Relaxed point defects in Mg2PtO4 (P1)

Each is one defect in a periodic cell, named by the atoms that it adds and removes. Nearby atoms may have rearranged, and its site needn't be the most stable one. Unless it was free, the lattice is the bulk crystal's, which may come from another functional.

One O vacancy (Mg32O63Pt16, charge +2), loosely relaxed in r2SCAN:
111
Lattice="-6.0198 -5.9118 -8.4796 0.0098 -12.01 0.0351 -6.1825 5.9004 8.4826" pbc="T T T"
O -6.186 -16.414 -6.372
O -6.198 -10.412 -6.381
O -6.256 -7.405 -6.259
Mg -7.55 -14.89 -6.187
O -6.209 -13.408 -6.209
Mg -7.56 -11.923 -6.194
Mg -7.601 -8.88 -6.217
Mg -7.6 -5.92 -6.228
Mg -4.585 -10.418 -5.261
Mg -4.589 -4.47 -5.285
O -7.656 -14.773 -4.153
Mg -6.122 -13.379 -4.193
Pt -3.027 -13.39 -4.157
O -7.672 -8.779 -4.189
Mg -6.147 -7.377 -4.237
Pt -3.059 -7.388 -4.18
O -7.698 -6.018 -4.177
O -7.688 -12.031 -4.145
O -4.524 -12.02 -4.103
O -4.578 -6.022 -4.12
O -4.526 -14.798 -4.036
O -4.569 -8.795 -4.046
Mg -7.706 -10.38 -3.115
Mg -7.722 -4.379 -3.132
O -9.314 -13.475 -2.076
O -5.967 -13.45 -2.071
O -3.186 -13.47 -2.104
Mg -4.628 -11.942 -2.091
Pt -4.625 -8.93 -2.057
O -9.334 -7.466 -2.117
O -5.985 -7.451 -2.083
O -3.22 -7.461 -2.098
Mg -4.645 -5.931 -2.143
Pt -4.62 -2.922 -2.066
O -9.343 -4.443 -1.955
O -6.04 -4.378 -1.965
O -3.224 -4.418 -1.967
O -9.319 -10.425 -1.933
O -6.032 -10.408 -1.947
O -3.223 -10.428 -1.943
Mg -7.648 -7.516 -1.099
Mg -1.499 -7.512 -1.083
Mg -7.613 -1.503 -1.065
Mg -1.548 -1.5 -0.975
O -10.72 -11.814 0.04
O -4.633 -11.81 0.045
O -10.736 -9.112 0.023
O -4.638 -9.094 0.022
O -10.735 -5.832 0.029
O -4.645 -5.822 -0.013
O -10.742 -3.132 0.013
O -4.649 -3.123 0
O -7.677 -11.801 0.134
O -1.593 -11.796 0.132
Pt -9.207 -10.483 0.105
Pt -6.166 -10.468 0.109
Pt -3.097 -10.478 0.108
Pt -0.066 -10.471 0.108
O -1.591 -9.123 0.142
O -7.693 -5.85 0.141
O -1.599 -5.833 0.109
Pt -9.216 -4.486 0.085
Pt -6.185 -4.497 0.084
Pt -3.1 -4.485 0.084
Pt -0.08 -4.493 0.099
O -1.604 -3.153 0.139
O -7.692 -3.148 0.127
O -7.677 -9.097 0.187
Mg -4.318 -7.416 1.033
Mg -10.767 -7.419 1.33
Mg -10.801 -1.401 1.315
Mg -4.689 -1.408 1.293
O -9.156 -10.573 2.106
O -2.985 -10.477 2.102
O -6.264 -10.361 2.119
O -6.275 -4.64 2.091
O -3.002 -4.52 2.08
O -9.169 -4.409 2.085
Mg -7.681 -2.935 2.244
O -6.322 -1.492 2.215
Mg -7.674 -0.033 2.242
Mg -7.866 -9.144 2.305
O -9.001 -7.483 2.297
O -3.002 -7.496 2.347
Mg -7.874 -5.828 2.308
O -9.128 -1.477 2.295
O -3.029 -1.481 2.286
Mg -4.612 -4.558 3.209
Mg -4.604 1.458 3.191
Mg -6.215 -1.473 4.242
O -7.666 -8.848 4.254
Pt -3.137 -7.499 4.347
O -7.7 -6.139 4.27
O -7.749 -2.879 4.268
Pt -3.147 -1.485 4.298
O -7.77 -0.104 4.284
O -4.712 -6.173 4.356
O -4.65 -2.909 4.42
O -4.659 -0.106 4.351
O -4.672 -8.89 4.456
Mg -6.239 -7.482 4.576
Mg -7.784 1.528 5.343
Mg -7.783 -4.467 5.367
Mg -4.694 -6.027 6.413
Pt -4.706 -3.026 6.422
O -6.067 -1.554 6.361
Mg -4.735 -0.042 6.352
Pt -4.707 2.971 6.445
O -6.111 -4.504 6.526
O -6.122 1.507 6.52
O -6.07 4.463 6.502

One Mg vacancy (Mg31O64Pt16, charge -2), loosely relaxed in r2SCAN:
111
Lattice="-6.0198 -5.9118 -8.4796 0.0098 -12.01 0.0351 -6.1825 5.9004 8.4826" pbc="T T T"
O -6.184 -10.411 -6.377
O -6.146 -16.383 -6.33
Mg -7.589 -8.865 -6.26
Mg -7.573 -14.866 -6.185
O -6.235 -13.389 -6.211
Mg -7.585 -11.913 -6.209
O -6.248 -7.408 -6.223
Mg -7.579 -5.917 -6.25
Mg -4.539 -10.442 -5.272
Mg -4.474 -4.445 -5.257
O -7.664 -14.765 -4.153
Mg -6.134 -13.355 -4.19
Pt -3.072 -13.368 -4.174
O -7.691 -12.008 -4.161
O -7.684 -8.784 -4.197
Mg -6.141 -7.385 -4.225
Pt -3.067 -7.418 -4.201
O -7.695 -6.021 -4.187
O -4.598 -11.985 -4.077
O -4.582 -6.032 -4.13
O -4.588 -14.787 -4.039
O -4.631 -8.839 -4.041
Mg -7.719 -10.38 -3.108
Mg -7.709 -4.384 -3.138
Mg -1.538 -2.919 -2.163
O -3.203 -1.519 -2.165
O -9.305 -13.449 -2.079
O -5.998 -13.434 -2.063
Mg -4.6 -11.961 -2.069
O -9.321 -7.469 -2.105
O -3.233 -7.473 -2.122
O -5.999 -7.438 -2.093
Mg -4.595 -5.919 -2.142
Pt -4.638 -2.923 -2.071
Pt -4.644 -8.928 -2.044
O -6.05 -4.42 -1.969
O -9.35 -10.458 -1.94
O -6.049 -10.408 -1.936
O -3.241 -10.415 -1.911
O -9.301 -4.466 -1.944
O -3.201 -4.351 -1.941
Mg -1.536 -7.462 -1.101
Mg -7.629 -7.51 -1.045
Mg -7.631 -1.497 -1.049
O -10.701 -9.092 0.019
O -4.675 -9.082 0.032
O -10.71 -5.848 0.028
O -4.646 -5.839 0.016
O -1.585 -3.183 0.042
O -10.725 -3.129 0.012
O -4.644 -3.117 0.004
O -10.748 -11.816 0.055
O -7.688 -11.829 0.141
O -4.616 -11.802 0.062
Pt -9.202 -10.49 0.109
Pt -6.17 -10.483 0.124
Pt -0.076 -10.451 0.14
Pt -3.092 -10.448 0.139
O -7.693 -9.141 0.145
O -7.682 -5.832 0.114
O -1.587 -5.826 0.118
Pt -9.196 -4.501 0.095
Pt -6.165 -4.494 0.088
Pt -3.105 -4.489 0.087
Pt -0.059 -4.491 0.091
O -7.689 -3.142 0.121
O -1.587 -11.723 0.191
O -1.588 -9.079 0.16
Mg -10.793 -7.428 1.321
Mg -4.696 -7.418 1.317
Mg -10.833 -1.415 1.285
Mg -4.675 -1.405 1.281
O -9.072 -10.493 2.098
O -6.255 -10.5 2.122
O -2.981 -10.463 2.14
O -9.09 -4.5 2.093
O -6.252 -4.511 2.093
O -2.983 -4.495 2.097
O -6.31 -1.507 2.21
Mg -7.67 -8.988 2.337
O -9.12 -7.477 2.288
O -6.32 -7.505 2.254
O -3.028 -7.471 2.321
Mg -7.669 -6.021 2.263
Mg -7.667 -2.971 2.256
O -9.143 -1.504 2.261
O -3.028 -1.476 2.299
Mg -7.676 -0.01 2.29
Mg -4.606 -4.536 3.204
Mg -4.634 1.464 3.2
Mg -6.208 -7.456 4.257
Pt -3.139 -7.472 4.335
O -7.774 -6.096 4.295
O -7.755 -2.913 4.284
Mg -6.245 -1.457 4.255
Pt -3.148 -1.483 4.306
O -7.798 -0.194 4.273
O -4.62 -8.9 4.447
O -7.759 -8.814 4.356
O -4.657 -6.095 4.4
O -4.661 -2.895 4.428
O -4.652 -0.105 4.366
Mg -7.807 -4.502 5.4
O -6.107 4.351 6.321
Mg -4.799 -6.082 6.418
Pt -4.708 -3.029 6.436
O -6.061 -1.548 6.391
Mg -4.755 -0.015 6.358
Pt -4.682 2.966 6.414
O -6.121 1.557 6.535
O -6.13 -4.487 6.552

One Mg vacancy (Mg31O64Pt16, charge -1, atomic moments summing to 0.9 μB), loosely relaxed in r2SCAN:
111
Lattice="-6.0198 -5.9118 -8.4796 0.0098 -12.01 0.0351 -6.1825 5.9004 8.4826" pbc="T T T"
Pt -6.074 -10.4 -8.379
O -6.181 -10.406 -6.37
O -6.153 -16.386 -6.332
Mg -7.587 -8.862 -6.256
Mg -7.575 -14.865 -6.181
O -6.229 -13.388 -6.202
Mg -7.583 -11.911 -6.202
O -6.24 -7.403 -6.207
Mg -7.585 -5.917 -6.246
Mg -4.533 -10.445 -5.286
Mg -4.492 -4.439 -5.278
Mg -6.139 -13.357 -4.186
Pt -3.07 -13.378 -4.166
O -7.69 -12.01 -4.153
O -7.679 -8.783 -4.19
Mg -6.153 -7.384 -4.217
Pt -3.057 -7.4 -4.198
O -7.696 -6.021 -4.18
O -7.663 -14.764 -4.149
O -4.564 -11.991 -4.08
O -4.549 -6.037 -4.125
O -4.574 -14.792 -4.036
O -4.565 -8.811 -4.045
Mg -7.724 -10.379 -3.104
Mg -7.718 -4.381 -3.136
O -3.2 -1.522 -2.162
O -9.314 -13.452 -2.081
O -5.989 -13.432 -2.068
Mg -4.592 -11.962 -2.059
O -9.327 -7.47 -2.102
O -3.215 -7.458 -2.122
O -5.987 -7.435 -2.101
Mg -4.601 -5.913 -2.117
Pt -4.64 -2.924 -2.067
Mg -1.537 -2.91 -2.131
Pt -4.633 -8.924 -2.043
O -6.049 -4.418 -1.97
O -9.356 -10.452 -1.937
O -6.033 -10.399 -1.948
O -3.238 -10.412 -1.909
O -9.31 -4.462 -1.945
O -3.198 -4.35 -1.941
Mg -7.627 -7.505 -1.055
Mg -1.529 -7.465 -1.063
Mg -7.634 -1.504 -1.073
O -10.703 -9.096 0.018
O -4.677 -9.08 0.021
O -10.71 -5.849 0.028
O -4.646 -5.837 0.023
O -1.583 -3.183 0.049
O -10.726 -3.125 0.01
O -4.646 -3.11 0.005
O -10.751 -11.814 0.054
O -7.686 -11.832 0.121
O -4.619 -11.8 0.065
Pt -9.201 -10.489 0.103
Pt -6.172 -10.479 0.11
Pt -0.084 -10.451 0.139
Pt -3.088 -10.449 0.143
O -7.694 -9.139 0.134
O -7.682 -5.826 0.11
O -1.587 -5.819 0.126
Pt -9.202 -4.497 0.09
Pt -6.162 -4.487 0.087
Pt -3.106 -4.485 0.091
O -7.69 -3.138 0.117
O -1.59 -11.729 0.194
O -1.59 -9.082 0.168
Mg -10.793 -7.43 1.319
Mg -4.696 -7.418 1.323
Mg -10.843 -1.417 1.273
Mg -4.68 -1.401 1.292
O -9.074 -10.497 2.098
O -6.258 -10.506 2.113
O -2.984 -10.463 2.141
O -9.087 -4.5 2.088
O -6.252 -4.506 2.094
O -2.98 -4.491 2.097
Mg -7.671 -2.982 2.242
O -6.324 -1.504 2.241
Mg -7.676 -0.007 2.228
Mg -7.668 -8.99 2.315
O -9.12 -7.486 2.295
O -6.325 -7.509 2.261
O -3.026 -7.468 2.322
Mg -7.67 -6.022 2.253
O -9.147 -1.499 2.271
O -3.031 -1.476 2.305
Mg -4.6 -4.544 3.202
Mg -4.634 1.463 3.198
O -7.819 -0.212 4.236
Mg -6.197 -7.454 4.252
Pt -3.14 -7.473 4.336
O -7.788 -6.103 4.291
O -7.792 -2.912 4.281
Mg -6.21 -1.484 4.264
Pt -3.148 -1.485 4.311
O -4.625 -8.902 4.446
O -7.784 -8.829 4.36
O -4.658 -6.097 4.4
O -4.659 -2.905 4.429
O -4.661 -0.109 4.366
Mg -7.806 -4.512 5.412
O -6.118 4.347 6.308
Mg -4.802 -6.083 6.417
Pt -4.71 -3.029 6.436
O -6.078 -1.551 6.379
Mg -4.757 -0.017 6.362
Pt -4.689 2.965 6.413
O -6.13 1.554 6.538
O -6.132 -4.488 6.551

One Pt vacancy (Mg32O64Pt15, charge -4), loosely relaxed in r2SCAN:
111
Lattice="-6.0198 -5.9118 -8.4796 0.0098 -12.01 0.0351 -6.1825 5.9004 8.4826" pbc="T T T"
O -6.173 -16.422 -6.377
O -6.172 -10.387 -6.374
Mg -7.58 -14.87 -6.204
O -6.298 -13.385 -6.245
Mg -7.607 -11.912 -6.223
Mg -7.613 -8.885 -6.215
O -6.257 -7.408 -6.232
Mg -7.597 -5.915 -6.234
Mg -4.524 -10.45 -5.271
Mg -4.509 -4.366 -5.278
O -4.52 -14.724 -4.318
O -7.712 -14.821 -4.197
Pt -3.045 -13.395 -4.162
O -7.737 -12.016 -4.234
O -7.668 -8.787 -4.163
Mg -6.139 -7.357 -4.204
Pt -3.06 -7.371 -4.175
O -7.709 -6.012 -4.201
O -4.572 -6.004 -4.165
Mg -6.08 -13.469 -4.095
O -4.532 -11.994 -4.127
O -4.568 -8.789 -4.062
Mg -7.667 -10.454 -3.101
Mg -7.693 -4.377 -3.084
O -3.045 -13.265 -2.16
O -9.333 -13.475 -2.083
O -6.205 -13.184 -2.129
Mg -4.629 -12.121 -2.086
Pt -4.622 -8.927 -2.055
O -9.318 -7.456 -2.097
O -3.228 -7.453 -2.125
O -5.966 -7.443 -2.108
Mg -4.663 -5.774 -2.143
O -9.334 -10.433 -1.947
O -6.011 -10.394 -1.948
O -3.248 -10.431 -1.933
O -6.248 -4.646 -1.886
O -3.087 -4.642 -1.882
O -9.363 -4.444 -1.945
Mg -7.595 -7.433 -1.059
Mg -1.551 -7.432 -1.068
Mg -7.622 -1.529 -1.066
Mg -1.564 -1.525 -1.109
O -10.738 -9.107 0.028
O -4.632 -9.115 0.015
O -4.638 -5.829 0.045
O -10.747 -3.09 0.018
O -10.726 -11.828 0.054
O -4.62 -11.831 0.07
O -1.574 -11.818 0.144
Pt -9.192 -10.481 0.107
Pt -6.157 -10.499 0.097
Pt -3.1 -10.492 0.097
Pt -0.066 -10.473 0.107
O -7.675 -9.134 0.11
O -1.588 -9.123 0.113
O -10.746 -5.839 0.054
O -1.564 -5.821 0.137
Pt -9.211 -4.49 0.107
Pt -6.166 -4.483 0.091
Pt -3.124 -4.476 0.083
Pt -0.079 -4.474 0.101
O -7.71 -3.14 0.145
O -1.593 -3.126 0.133
O -7.696 -11.817 0.154
O -7.73 -5.834 0.156
O -4.645 -3.184 0.154
Mg -4.706 -1.526 1.238
Mg -4.694 -7.397 1.296
Mg -10.804 -1.404 1.327
Mg -10.798 -7.439 1.429
O -9.061 -10.515 2.09
O -6.248 -10.495 2.109
O -2.977 -10.488 2.102
O -9.091 -4.473 2.101
O -6.257 -4.477 2.15
O -2.989 -4.464 2.131
O -9.077 -7.482 2.248
O -6.297 -7.508 2.246
O -6.314 -1.477 2.247
Mg -7.658 -0.005 2.248
Mg -7.67 -8.955 2.274
O -3.05 -7.5 2.304
Mg -7.65 -6.008 2.278
Mg -7.642 -2.978 2.268
O -9.118 -1.484 2.286
O -3.041 -1.462 2.299
Mg -4.611 -4.543 3.193
Mg -4.613 1.454 3.175
O -7.708 -8.884 4.291
Mg -6.228 -7.468 4.275
Pt -3.147 -7.496 4.318
O -7.695 -6.086 4.298
O -7.751 -2.868 4.314
Mg -6.224 -1.461 4.255
Pt -3.145 -1.483 4.31
O -7.761 -0.097 4.283
O -4.649 -6.107 4.389
O -4.658 -2.891 4.438
O -4.653 -0.099 4.38
O -4.661 -8.919 4.454
Mg -7.824 -4.513 5.372
Mg -7.875 1.559 5.372
O -6.054 -7.544 6.424
Mg -4.722 -6.04 6.381
Pt -4.707 -3.018 6.438
O -6.076 -1.539 6.389
Mg -4.735 -0.03 6.391
Pt -4.722 2.977 6.424
O -6.113 -4.491 6.526
O -6.128 1.503 6.519

One Pt vacancy (Mg32O64Pt15, charge -3, atomic moments summing to 0.9 μB), loosely relaxed in r2SCAN:
111
Lattice="-6.0198 -5.9118 -8.4796 0.0098 -12.01 0.0351 -6.1825 5.9004 8.4826" pbc="T T T"
O -6.166 -16.416 -6.376
O -6.167 -10.397 -6.376
Mg -7.579 -14.873 -6.202
O -6.263 -13.402 -6.216
Mg -7.596 -11.919 -6.222
Mg -7.607 -8.887 -6.216
O -6.254 -7.407 -6.236
Mg -7.594 -5.918 -6.235
Mg -4.524 -10.449 -5.27
Mg -4.511 -4.396 -5.286
O -4.495 -14.713 -4.279
O -7.707 -14.817 -4.191
O -7.734 -12.016 -4.222
O -7.667 -8.784 -4.169
Mg -6.138 -7.358 -4.208
Pt -3.06 -7.373 -4.176
O -7.708 -6.013 -4.202
O -4.569 -6.001 -4.157
Mg -6.119 -13.443 -4.088
Pt -3.067 -13.414 -4.133
O -4.54 -12.005 -4.112
O -4.566 -8.793 -4.058
Mg -7.677 -10.436 -3.104
Mg -7.701 -4.382 -3.084
O -3.056 -13.277 -2.182
O -9.333 -13.474 -2.085
O -6.174 -13.215 -2.122
Mg -4.647 -12.082 -2.07
Pt -4.618 -8.927 -2.052
O -9.321 -7.462 -2.1
O -3.225 -7.456 -2.126
O -5.958 -7.447 -2.107
Mg -4.663 -5.783 -2.138
O -9.334 -10.433 -1.943
O -6.015 -10.389 -1.948
O -3.24 -10.437 -1.935
O -6.243 -4.64 -1.892
O -3.105 -4.6 -1.89
O -9.367 -4.437 -1.946
Mg -7.594 -7.437 -1.071
Mg -1.548 -7.446 -1.068
Mg -7.62 -1.528 -1.065
Mg -1.556 -1.528 -1.093
O -10.739 -9.102 0.029
O -4.628 -9.109 0.019
O -10.744 -5.834 0.045
O -4.636 -5.825 0.041
O -10.747 -3.093 0.012
O -10.725 -11.827 0.052
O -7.695 -11.807 0.149
O -4.619 -11.828 0.071
O -1.574 -11.814 0.132
Pt -9.198 -10.477 0.106
Pt -6.153 -10.489 0.1
Pt -3.102 -10.488 0.098
Pt -0.059 -10.472 0.106
O -7.679 -9.129 0.115
O -1.584 -9.125 0.118
O -7.731 -5.836 0.149
O -1.563 -5.826 0.13
Pt -9.208 -4.486 0.103
Pt -6.165 -4.482 0.09
Pt -3.122 -4.476 0.083
Pt -0.08 -4.474 0.1
O -4.64 -3.184 0.149
O -7.708 -3.14 0.139
O -1.593 -3.127 0.129
Mg -4.706 -1.523 1.246
Mg -4.694 -7.391 1.304
Mg -10.803 -1.41 1.32
Mg -10.793 -7.412 1.389
O -9.067 -10.493 2.093
O -6.248 -10.492 2.11
O -2.972 -10.488 2.1
O -9.091 -4.48 2.099
O -6.256 -4.479 2.148
O -2.982 -4.476 2.122
O -6.318 -1.476 2.241
Mg -7.66 -0.005 2.245
Mg -7.66 -8.959 2.273
O -9.096 -7.475 2.308
O -6.306 -7.504 2.252
O -3.04 -7.499 2.305
Mg -7.644 -6 2.265
Mg -7.644 -2.974 2.259
O -9.121 -1.479 2.285
O -3.038 -1.466 2.296
Mg -4.604 -4.54 3.189
Mg -4.607 1.449 3.172
Mg -6.222 -1.464 4.249
O -7.731 -8.888 4.303
Mg -6.224 -7.472 4.274
Pt -3.15 -7.496 4.32
O -7.754 -6.118 4.298
O -7.753 -2.871 4.303
Pt -3.145 -1.484 4.306
O -7.762 -0.101 4.281
O -4.663 -8.918 4.45
O -4.656 -6.107 4.386
O -4.656 -2.894 4.437
O -4.653 -0.102 4.375
Mg -7.82 -4.504 5.362
Mg -7.854 1.536 5.38
O -6.064 -7.541 6.416
Mg -4.72 -6.04 6.381
Pt -4.709 -3.02 6.437
O -6.076 -1.543 6.385
Mg -4.735 -0.032 6.382
Pt -4.723 2.979 6.42
O -6.118 -4.494 6.524
O -6.126 1.505 6.518

One interstitial Mg atom (Mg33O64Pt16, charge +2), loosely relaxed in r2SCAN:
113
Lattice="-6.0198 -5.9118 -8.4796 0.0098 -12.01 0.0351 -6.1825 5.9004 8.4826" pbc="T T T"
O -6.21 -10.4 -6.365
O -6.235 -16.423 -6.328
Mg -7.609 -14.887 -6.188
O -6.293 -13.415 -6.248
Mg -7.582 -11.923 -6.214
Mg -7.609 -8.883 -6.224
O -6.291 -7.418 -6.248
Mg -7.599 -5.927 -6.212
Mg -4.522 -10.445 -5.289
Mg -4.551 -4.462 -5.304
O -7.716 -14.746 -4.162
Mg -6.155 -13.369 -4.223
Pt -3.066 -13.39 -4.181
O -7.69 -11.991 -4.182
O -7.742 -8.802 -4.223
Mg -6.161 -7.407 -4.226
Pt -3.063 -7.404 -4.174
O -7.705 -6.033 -4.173
O -4.576 -14.797 -4.093
O -4.578 -12.023 -4.128
Pt -9.191 -7.378 -4.082
O -4.582 -6.046 -4.146
O -4.565 -8.819 -4.047
Mg -7.81 -4.372 -3.165
Mg -7.719 -10.375 -3.095
Mg -4.665 -5.977 -2.151
O -5.994 -13.48 -2.095
O -3.226 -13.497 -2.116
O -9.34 -13.415 -2.079
Mg -4.646 -11.971 -2.125
O -6.008 -7.495 -2.121
O -3.234 -7.491 -2.112
Pt -4.648 -2.952 -2.14
O -6.047 -10.444 -1.954
Pt -4.634 -8.959 -2.044
O -9.312 -7.457 -2.032
O -6.086 -4.409 -2.019
O -3.233 -4.441 -2.009
O -3.232 -10.471 -1.933
O -9.358 -10.412 -1.92
Pt -10.752 -8.901 -1.945
O -9.36 -4.394 -1.914
Mg -7.653 -1.508 -1.096
Mg -1.54 -1.498 -1.065
Mg -7.592 -7.517 -1.004
Mg -1.59 -7.52 -0.969
O -4.648 -5.819 -0.055
O -4.649 -3.17 -0.105
O -4.659 -9.197 0.031
Pt -6.181 -4.495 0.026
Pt -3.112 -4.5 0.021
O -10.746 -3.09 0.019
O -7.716 -11.856 0.142
O -4.65 -11.896 0.076
O -10.75 -11.825 0.078
Pt -9.215 -10.501 0.13
Pt -6.181 -10.533 0.084
Pt -3.132 -10.528 0.099
Pt -0.094 -10.491 0.148
O -10.753 -9.135 0.095
O -10.734 -5.783 0.085
O -7.699 -5.808 0.135
O -1.594 -5.797 0.125
Pt -9.205 -4.45 0.124
Pt -0.079 -4.449 0.114
O -1.63 -3.123 0.141
O -1.599 -11.845 0.164
O -7.677 -9.17 0.152
O -1.644 -9.172 0.18
O -7.666 -3.11 0.152
Mg -4.714 -1.662 1.088
Mg -10.815 -7.41 1.346
Mg -10.809 -1.409 1.341
Mg -4.722 -6.321 1.897
O -3.127 -4.597 2.046
O -9.075 -10.501 2.122
O -6.161 -10.468 2.112
O -3.188 -10.457 2.123
O -6.101 -4.605 2.065
O -9.036 -4.467 2.118
Mg -7.692 -8.967 2.273
Mg -4.702 -8.981 2.343
O -6.17 -7.566 2.291
O -9.1 -7.474 2.287
O -3.179 -7.531 2.325
Mg -7.683 -6.015 2.275
Mg -7.627 -2.935 2.27
O -9.095 -1.488 2.293
O -6.158 -1.356 2.3
O -3.203 -1.361 2.341
Mg -7.705 0.005 2.264
Mg -4.7 0.292 2.673
Mg -4.563 -4.266 3.372
O -7.747 -8.865 4.289
O -7.775 -6.105 4.306
O -4.671 -6.024 4.281
O -7.714 -2.871 4.284
O -7.785 -0.11 4.298
Mg -6.273 -7.451 4.365
Pt -3.158 -7.438 4.352
Mg -6.28 -1.445 4.422
O -4.675 -8.801 4.452
O -4.682 -0.119 4.518
O -4.717 -2.794 4.558
Mg -7.767 1.538 5.33
Mg -7.802 -4.47 5.376
O -6.076 -7.503 6.417
Mg -4.74 -5.996 6.385
Pt -4.728 3.012 6.423
O -6.105 -1.521 6.527
Mg -4.741 -0.006 6.466
O -6.131 1.547 6.543
O -6.135 -4.469 6.573

One interstitial Pt atom (Mg32O64Pt17, charge +4), loosely relaxed in r2SCAN:
113
Lattice="-6.0198 -5.9118 -8.4796 0.0098 -12.01 0.0351 -6.1825 5.9004 8.4826" pbc="T T T"
O -6.054 -16.347 -6.359
O -6.023 -10.526 -6.411
Pt -4.597 -14.907 -6.209
O -6.061 -13.495 -6.2
Mg -7.54 -8.842 -6.221
O -6.066 -7.22 -6.202
Mg -4.612 -5.676 -5.811
Mg -4.465 -10.15 -5.106
O -7.643 -14.766 -4.209
O -4.608 -14.594 -4.155
O -7.695 -11.988 -4.204
O -4.576 -11.918 -4.223
O -7.62 -8.776 -4.21
O -7.712 -6.021 -4.196
Mg -6.224 -13.312 -4.096
Pt -3.044 -13.31 -4.131
Pt -3.075 -7.359 -4.101
Mg -6.191 -7.346 -4.06
O -4.587 -6.011 -3.968
O -4.623 -8.679 -3.93
Mg -7.692 -4.368 -3.164
Mg -7.706 -10.363 -3.105
O -9.314 -13.501 -2.134
O -5.976 -13.43 -2.085
O -3.22 -13.42 -2.119
Mg -4.648 -11.902 -2.103
O -9.327 -7.487 -2.099
O -3.202 -7.456 -2.052
Pt -4.634 -2.922 -2.113
Pt -4.643 -8.898 -1.962
O -6.012 -7.43 -1.965
Mg -4.646 -5.928 -2.023
O -9.319 -4.442 -1.999
O -6.037 -4.371 -1.967
O -9.323 -10.465 -1.912
O -6.042 -10.381 -1.913
O -3.246 -10.41 -1.926
O -3.242 -4.403 -1.949
Mg -7.632 -1.522 -1.084
Mg -1.531 -1.513 -1.115
Mg -7.668 -7.524 -0.971
Mg -1.501 -7.506 -1.01
O -10.738 -3.19 -0.112
O -4.63 -3.064 -0.08
O -10.74 -5.833 -0.05
Pt -9.201 -4.514 0.028
Pt -0.07 -4.493 0.026
O -10.74 -11.909 0.06
O -7.683 -11.857 0.149
O -1.604 -11.851 0.124
O -4.633 -11.824 0.052
Pt -9.207 -10.557 0.099
Pt -6.174 -10.505 0.141
Pt -3.107 -10.501 0.119
Pt -0.081 -10.546 0.076
O -4.64 -9.136 0.081
O -7.671 -5.798 0.131
O -4.62 -5.764 0.059
O -1.598 -5.797 0.136
Pt -6.168 -4.448 0.092
Pt -3.092 -4.435 0.093
O -7.724 -3.131 0.136
O -1.549 -3.101 0.138
O -10.747 -9.228 0.154
O -7.733 -9.188 0.187
O -1.562 -9.169 0.152
Mg -10.8 -1.667 1.07
Mg -4.705 -7.393 1.32
Mg -4.687 -1.413 1.307
Mg -10.807 -6.249 1.91
O -9.293 -10.451 2.135
O -6.301 -10.537 2.144
O -2.963 -10.515 2.111
O -9.219 -4.648 2.052
O -6.253 -4.46 2.093
O -2.958 -4.418 2.087
O -6.367 -7.488 2.228
Mg -7.671 -2.978 2.249
O -6.326 -1.543 2.233
Mg -7.603 -8.993 2.292
Mg -1.663 -8.969 2.272
O -9.313 -7.579 2.322
O -2.986 -7.449 2.267
Mg -7.575 -5.948 2.271
Mg -1.659 -5.927 2.266
O -3.001 -1.508 2.291
O -9.287 -1.338 2.323
Mg -7.609 -0.074 2.26
Mg -1.653 -0.04 2.254
Mg -4.593 -4.529 3.19
Mg -4.619 1.429 3.182
O -7.813 -2.893 4.249
O -7.794 -8.832 4.306
Mg -6.206 -7.462 4.26
Pt -3.138 -7.477 4.287
O -7.742 -6.077 4.302
O -4.647 -6.107 4.347
Mg -6.23 -1.498 4.26
Pt -3.138 -1.506 4.31
O -7.765 -0.121 4.287
O -4.657 -0.148 4.343
O -4.638 -8.89 4.378
O -4.633 -2.925 4.483
Mg -7.85 1.53 5.31
Mg -7.791 -4.451 5.391
Mg -4.713 -6.069 6.346
Mg -4.732 -0.056 6.333
Pt -4.716 2.954 6.331
O -6.062 -7.572 6.369
O -6.077 -1.583 6.374
O -6.116 -4.53 6.546
Pt -4.708 -3.027 6.458
O -6.152 1.498 6.468
